Relaxed structures: Pm-3m Ti3AlN(100) on Pm-3m RuAl(100)

1 cell of Ti3AlN(100) on 2 of RuAl(100), with [001] along [011]; the film is strained by +2.5% and +2.5% in the plane and −2.2% along its normal. The learned potential PET-MAD placed the film on the substrate, for up to three pairs of terminations. DFT then relaxed up to 6 Å on each side of the interface, with the rest of the substrate held and the rest of the film rigid, and the same atoms of each slab alone.

The strained slab of Pm-3m Ti3AlN(100) alone (3 Al, 3 N and 9 Ti atoms), relaxed in r2SCAN+rVV10:
15
Lattice="2.9786 2.9786 0 -2.9786 2.9786 0 0 0 24" pbc="T T F"
Ti 1.495 4.46 6.924
Al -1.483 4.46 6.982
N 1.496 4.461 8.881
Ti 0.006 2.971 8.955
Ti 0.006 5.95 8.954
Al -1.483 4.46 10.911
Ti 1.495 4.46 10.898
N -1.483 1.483 12.917
Ti 0.007 2.97 12.896
Ti 0.005 5.95 12.899
Al -1.481 4.461 14.918
Ti 1.494 4.461 14.91
Ti 0.005 2.969 16.726
Ti 0.008 5.946 16.723
N 1.497 4.456 17.048

The interface (11 Al, 3 N, 8 Ru and 9 Ti atoms), relaxed in r2SCAN+rVV10:
31
Lattice="2.9786 2.9786 0 -2.9786 2.9786 0 0 0 35.84" pbc="T T F"
Al -1.488 1.49 6.91
Al 1.49 1.49 6.91
Ru 0.001 2.977 8.176
Ru 0.001 5.956 8.176
Al -1.488 1.489 9.734
Al -1.488 4.468 9.734
Ru -2.978 2.978 11.183
Ru 0 2.978 11.183
Al -1.489 1.489 12.673
Al -1.489 4.468 12.673
Ru -2.979 2.978 14.173
Ru 0 2.978 14.17
Al -1.489 4.467 15.641
Al 1.489 4.467 15.641
Ru 0 2.978 17.09
Ru 0 5.956 17.252
Ti -1.489 4.467 18.777
Ti 1.489 4.466 18.777
N 0 2.977 19.1
Ti 0 2.977 21.023
Al 0 5.956 20.964
N -0.001 2.977 23.03
Ti -1.49 4.466 23.023
Ti 1.489 4.465 23.023
Ti -0.001 2.977 25.031
Al -0.001 5.955 25.017
Ti 1.488 1.489 27.009
N -0.004 2.975 27.042
Ti 1.486 4.463 27.007
Al -0.001 5.956 28.905
Ti 0 2.978 28.992

The strained slab of Pm-3m Ti3AlN(100) alone (3 Al, 3 N and 9 Ti atoms), relaxed in r2SCAN+rVV10:
15
Lattice="2.9786 2.9786 0 -2.9786 2.9786 0 0 0 24" pbc="T T F"
N 0 2.971 6.956
Ti -1.49 4.461 7.275
Ti 1.488 4.461 7.276
Ti -0.001 2.972 9.086
Al -0.001 5.951 9.074
N -0.001 2.974 11.073
Ti -1.49 4.463 11.08
Ti 1.489 4.462 11.079
Ti -0.001 2.974 13.086
Al -0.001 5.952 13.072
N -0.004 2.971 15.097
Ti -1.491 4.464 15.064
Ti 1.486 4.46 15.062
Ti 0 2.975 17.047
Al 0 5.952 16.961
